Relaxed structures: Pnnm FeAs2(010) on F-43m GaAs(110)

6 cells of FeAs2(010) on 4 of GaAs(110), with [001] along [001]; the film is strained by +1.6% and −1.4% in the plane and +0.0% along its normal. The learned potential PET-MAD placed the film on the substrate, for up to three pairs of terminations. DFT then relaxed up to 6 Å on each side of the interface, with the rest of the substrate held and the rest of the film rigid, and the same atoms of each slab alone.

The interface (144 As, 48 Fe and 48 Ga atoms), relaxed in r2SCAN+rVV10:
240
Lattice="0 5.6497 0 -15.9798 0 0 0 0 60.48" pbc="T T F"
As -11.993 1.229 6.971
As -7.998 1.229 6.971
As -4.003 1.229 6.971
As -0.008 1.229 6.971
Ga -13.99 2.421 7.64
Ga -9.995 2.421 7.64
Ga -6 2.421 7.64
Ga -2.005 2.421 7.64
Ga -11.986 0.015 9.125
Ga -7.991 0.015 9.125
Ga -3.996 0.015 9.125
Ga -0.001 0.015 9.125
As -13.985 4.246 9.225
As -9.99 4.246 9.225
As -5.995 4.246 9.225
As -2 4.246 9.225
As -11.986 1.387 11.19
As -7.991 1.387 11.19
As -3.996 1.387 11.19
As -0.001 1.387 11.19
Ga -13.982 2.811 11.222
Ga -9.988 2.811 11.222
Ga -5.992 2.811 11.222
Ga -1.998 2.811 11.222
Ga -11.985 0 13.204
Ga -7.99 0 13.204
Ga -3.995 0 13.204
Ga 0 0 13.204
As -13.982 4.237 13.204
As -9.987 4.237 13.204
As -5.992 4.237 13.204
As -1.998 4.237 13.204
As -11.985 1.412 15.201
As -7.99 1.412 15.201
As -3.995 1.412 15.201
As 0 1.412 15.201
Ga -13.982 2.825 15.201
Ga -9.987 2.825 15.201
Ga -5.992 2.825 15.201
Ga -1.998 2.825 15.201
Ga -11.985 0 17.199
Ga -7.99 0 17.199
Ga -3.995 0 17.199
Ga 0 0 17.199
As -13.982 4.237 17.199
As -9.987 4.237 17.199
As -5.992 4.237 17.199
As -1.998 4.237 17.199
As -11.985 1.412 19.196
As -7.99 1.412 19.196
As -3.995 1.412 19.196
As 0 1.412 19.196
Ga -13.982 2.825 19.196
Ga -9.987 2.825 19.196
Ga -5.992 2.825 19.196
Ga -1.998 2.825 19.196
Ga -11.985 0 21.194
Ga -7.99 0 21.194
Ga -3.995 0 21.194
Ga 0 0 21.194
As -13.982 4.237 21.194
As -9.987 4.237 21.194
As -5.992 4.237 21.194
As -1.998 4.237 21.194
As -11.985 1.412 23.191
As -7.99 1.412 23.191
As -3.995 1.412 23.191
As 0 1.412 23.191
Ga -13.982 2.825 23.191
Ga -9.987 2.825 23.191
Ga -5.992 2.825 23.191
Ga -1.998 2.825 23.191
Ga -4.019 5.612 25.141
Ga -7.999 0.09 25.231
As -13.999 4.224 25.16
As -9.948 4.238 25.236
As -1.989 4.213 25.188
As -6.03 4.268 25.213
Ga -11.947 5.594 25.153
Ga -0.015 5.622 25.192
As -4.013 1.512 27.01
Ga -14.063 2.587 26.975
As -11.962 1.453 27.06
Ga -1.9 2.644 27.076
As -7.988 1.604 27.198
As -0.011 1.152 27.337
Ga -5.954 2.983 27.314
Ga -10.051 2.96 27.361
As -13.959 4.083 28.825
Ga -3.871 5.644 28.819
Ga -12.214 0.09 29.005
As -2.025 4.072 29.032
Ga -7.932 5.638 28.97
As -10.15 4.48 29.343
As -5.843 4.349 29.381
Ga -15.948 5.371 29.58
As -3.113 0.76 31.096
As -13.474 0.739 31.162
As -8.237 3.365 31.152
As -13.739 3.532 31.197
As -8.283 0.689 31.271
As -2.945 3.537 31.284
Fe -15.266 1.996 31.999
Fe -9.888 4.81 31.977
Fe -4.686 4.887 31.99
Fe -15.279 5.132 31.955
Fe -9.959 2.069 32.092
Fe -4.657 2.139 32.052
As -1.077 0.704 32.703
As -11.672 3.506 32.71
As -0.935 3.556 32.721
As -11.637 0.637 32.784
As -6.35 0.674 32.792
As -6.399 3.49 32.809
As -14.377 2.087 34.1
As -3.731 2.108 34.13
As -9.038 4.892 34.122
As -3.737 4.921 34.106
As -14.384 4.952 34.101
As -9.052 2.087 34.165
Fe -12.649 0.67 34.906
Fe -7.338 0.674 34.917
Fe -2.039 0.685 34.873
Fe -12.685 3.51 34.865
Fe -7.335 3.506 34.935
Fe -2.003 3.519 34.877
As -10.983 2.097 35.738
As -5.645 2.095 35.745
As -0.321 2.088 35.712
As -10.962 4.907 35.724
As -5.638 4.912 35.739
As -0.312 4.933 35.719
As -13.614 0.684 37.06
As -8.287 0.684 37.06
As -2.961 0.684 37.06
As -13.614 3.509 37.06
As -8.287 3.509 37.06
As -2.961 3.509 37.06
Fe -15.327 2.089 37.874
Fe -10 2.089 37.874
Fe -4.674 2.089 37.874
Fe -15.327 4.914 37.874
Fe -10 4.914 37.874
Fe -4.674 4.914 37.874
As -11.711 0.68 38.689
As -6.385 0.68 38.689
As -1.058 0.68 38.689
As -11.711 3.505 38.689
As -6.385 3.505 38.689
As -1.058 3.505 38.689
As -14.373 2.094 40.034
As -9.047 2.094 40.034
As -3.72 2.094 40.034
As -14.373 4.918 40.034
As -9.047 4.918 40.034
As -3.72 4.918 40.034
Fe -12.663 0.677 40.851
Fe -7.337 0.677 40.851
Fe -2.01 0.677 40.851
Fe -12.663 3.502 40.851
Fe -7.337 3.502 40.851
Fe -2.01 3.502 40.851
As -10.948 2.093 41.664
As -5.622 2.093 41.664
As -0.295 2.093 41.664
As -10.948 4.918 41.664
As -5.622 4.918 41.664
As -0.295 4.918 41.664
As -13.614 0.684 43.012
As -8.287 0.684 43.012
As -2.961 0.684 43.012
As -13.614 3.509 43.012
As -8.287 3.509 43.012
As -2.961 3.509 43.012
Fe -15.327 2.089 43.827
Fe -10 2.089 43.827
Fe -4.674 2.089 43.827
Fe -15.327 4.914 43.827
Fe -10 4.914 43.827
Fe -4.674 4.914 43.827
As -11.711 0.68 44.642
As -6.385 0.68 44.642
As -1.058 0.68 44.642
As -11.711 3.505 44.642
As -6.385 3.505 44.642
As -1.058 3.505 44.642
As -14.373 2.094 45.987
As -9.047 2.094 45.987
As -3.72 2.094 45.987
As -14.373 4.918 45.987
As -9.047 4.918 45.987
As -3.72 4.918 45.987
Fe -12.663 0.677 46.804
Fe -7.337 0.677 46.804
Fe -2.01 0.677 46.804
Fe -12.663 3.502 46.804
Fe -7.337 3.502 46.804
Fe -2.01 3.502 46.804
As -10.948 2.093 47.617
As -5.622 2.093 47.617
As -0.295 2.093 47.617
As -10.948 4.918 47.617
As -5.622 4.918 47.617
As -0.295 4.918 47.617
As -13.634 0.68 48.941
As -8.307 0.68 48.941
As -2.98 0.68 48.941
As -13.634 3.505 48.941
As -8.307 3.505 48.941
As -2.98 3.505 48.941
Fe -15.323 2.092 49.756
Fe -9.996 2.092 49.756
Fe -4.67 2.092 49.756
Fe -15.323 4.917 49.756
Fe -9.996 4.917 49.756
Fe -4.67 4.917 49.756
As -11.706 0.679 50.535
As -6.379 0.679 50.535
As -1.052 0.679 50.535
As -11.706 3.504 50.535
As -6.379 3.504 50.535
As -1.052 3.504 50.535
As -14.348 2.093 51.934
As -9.021 2.093 51.934
As -3.695 2.093 51.934
As -14.348 4.918 51.934
As -9.021 4.918 51.934
As -3.695 4.918 51.934
Fe -12.594 0.678 52.607
Fe -7.268 0.678 52.607
Fe -1.941 0.678 52.607
Fe -12.594 3.503 52.607
Fe -7.268 3.503 52.607
Fe -1.941 3.503 52.607
As -10.976 2.096 53.554
As -5.649 2.096 53.554
As -0.323 2.096 53.554
As -10.976 4.921 53.554
As -5.649 4.921 53.554
As -0.323 4.921 53.554

The strained slab of Pnnm FeAs2(010) alone (96 As and 48 Fe atoms), relaxed in r2SCAN+rVV10:
144
Lattice="0 5.6497 0 -15.9798 0 0 0 0 35.84" pbc="T T F"
As -13.676 0.678 6.632
As -8.349 0.676 6.632
As -3.022 0.679 6.631
As -13.676 3.503 6.632
As -8.349 3.501 6.632
As -3.022 3.504 6.631
Fe -15.283 2.09 7.646
Fe -9.955 2.089 7.646
Fe -4.629 2.091 7.646
Fe -15.283 4.915 7.646
Fe -9.955 4.914 7.646
Fe -4.629 4.916 7.646
As -11.739 0.676 8.285
As -6.413 0.679 8.285
As -1.087 0.678 8.285
As -11.739 3.501 8.285
As -6.413 3.504 8.285
As -1.087 3.502 8.285
As -14.37 2.089 9.692
As -9.043 2.089 9.692
As -3.717 2.091 9.691
As -14.37 4.914 9.692
As -9.043 4.914 9.692
As -3.717 4.916 9.691
Fe -12.668 0.677 10.484
Fe -7.341 0.677 10.485
Fe -2.015 0.679 10.484
Fe -12.668 3.502 10.484
Fe -7.341 3.502 10.485
Fe -2.015 3.503 10.484
As -10.966 2.089 11.3
As -5.639 2.089 11.3
As -0.312 2.09 11.3
As -10.966 4.914 11.3
As -5.639 4.913 11.3
As -0.312 4.915 11.3
As -13.615 0.681 12.642
As -8.288 0.681 12.642
As -2.962 0.681 12.642
As -13.615 3.506 12.642
As -8.288 3.506 12.642
As -2.962 3.506 12.642
Fe -15.327 2.086 13.456
Fe -10.001 2.086 13.456
Fe -4.674 2.086 13.456
Fe -15.327 4.911 13.456
Fe -10.001 4.911 13.456
Fe -4.674 4.911 13.456
As -11.712 0.677 14.271
As -6.386 0.677 14.271
As -1.059 0.677 14.271
As -11.712 3.502 14.271
As -6.386 3.502 14.271
As -1.059 3.502 14.271
As -14.374 2.09 15.616
As -9.047 2.09 15.616
As -3.721 2.09 15.616
As -14.374 4.915 15.616
As -9.047 4.915 15.616
As -3.721 4.915 15.616
Fe -12.664 0.674 16.433
Fe -7.338 0.674 16.433
Fe -2.011 0.674 16.433
Fe -12.664 3.499 16.433
Fe -7.338 3.499 16.433
Fe -2.011 3.499 16.433
As -10.949 2.09 17.246
As -5.622 2.09 17.246
As -0.296 2.09 17.246
As -10.949 4.915 17.246
As -5.622 4.915 17.246
As -0.296 4.915 17.246
As -13.615 0.681 18.594
As -8.288 0.681 18.594
As -2.962 0.681 18.594
As -13.615 3.506 18.594
As -8.288 3.506 18.594
As -2.962 3.506 18.594
Fe -15.327 2.086 19.409
Fe -10.001 2.086 19.409
Fe -4.674 2.086 19.409
Fe -15.327 4.911 19.409
Fe -10.001 4.911 19.409
Fe -4.674 4.911 19.409
As -11.712 0.677 20.224
As -6.386 0.677 20.224
As -1.059 0.677 20.224
As -11.712 3.502 20.224
As -6.386 3.502 20.224
As -1.059 3.502 20.224
As -14.374 2.09 21.569
As -9.047 2.09 21.569
As -3.721 2.09 21.569
As -14.374 4.915 21.569
As -9.047 4.915 21.569
As -3.721 4.915 21.569
Fe -12.664 0.674 22.386
Fe -7.338 0.674 22.386
Fe -2.011 0.674 22.386
Fe -12.664 3.499 22.386
Fe -7.338 3.499 22.386
Fe -2.011 3.499 22.386
As -10.949 2.09 23.199
As -5.622 2.09 23.199
As -0.296 2.09 23.199
As -10.949 4.915 23.199
As -5.622 4.915 23.199
As -0.296 4.915 23.199
As -13.634 0.677 24.523
As -8.308 0.677 24.523
As -2.981 0.677 24.523
As -13.634 3.501 24.523
As -8.308 3.501 24.523
As -2.981 3.501 24.523
Fe -15.324 2.089 25.338
Fe -9.997 2.089 25.338
Fe -4.671 2.089 25.338
Fe -15.324 4.913 25.338
Fe -9.997 4.913 25.338
Fe -4.671 4.913 25.338
As -11.706 0.676 26.117
As -6.38 0.676 26.117
As -1.053 0.676 26.117
As -11.706 3.501 26.117
As -6.38 3.501 26.117
As -1.053 3.501 26.117
As -14.349 2.09 27.516
As -9.022 2.09 27.516
As -3.695 2.09 27.516
As -14.349 4.915 27.516
As -9.022 4.915 27.516
As -3.695 4.915 27.516
Fe -12.595 0.675 28.189
Fe -7.269 0.675 28.189
Fe -1.942 0.675 28.189
Fe -12.595 3.5 28.189
Fe -7.269 3.5 28.189
Fe -1.942 3.5 28.189
As -10.977 2.093 29.136
As -5.65 2.093 29.136
As -0.324 2.093 29.136
As -10.977 4.918 29.136
As -5.65 4.918 29.136
As -0.324 4.918 29.136
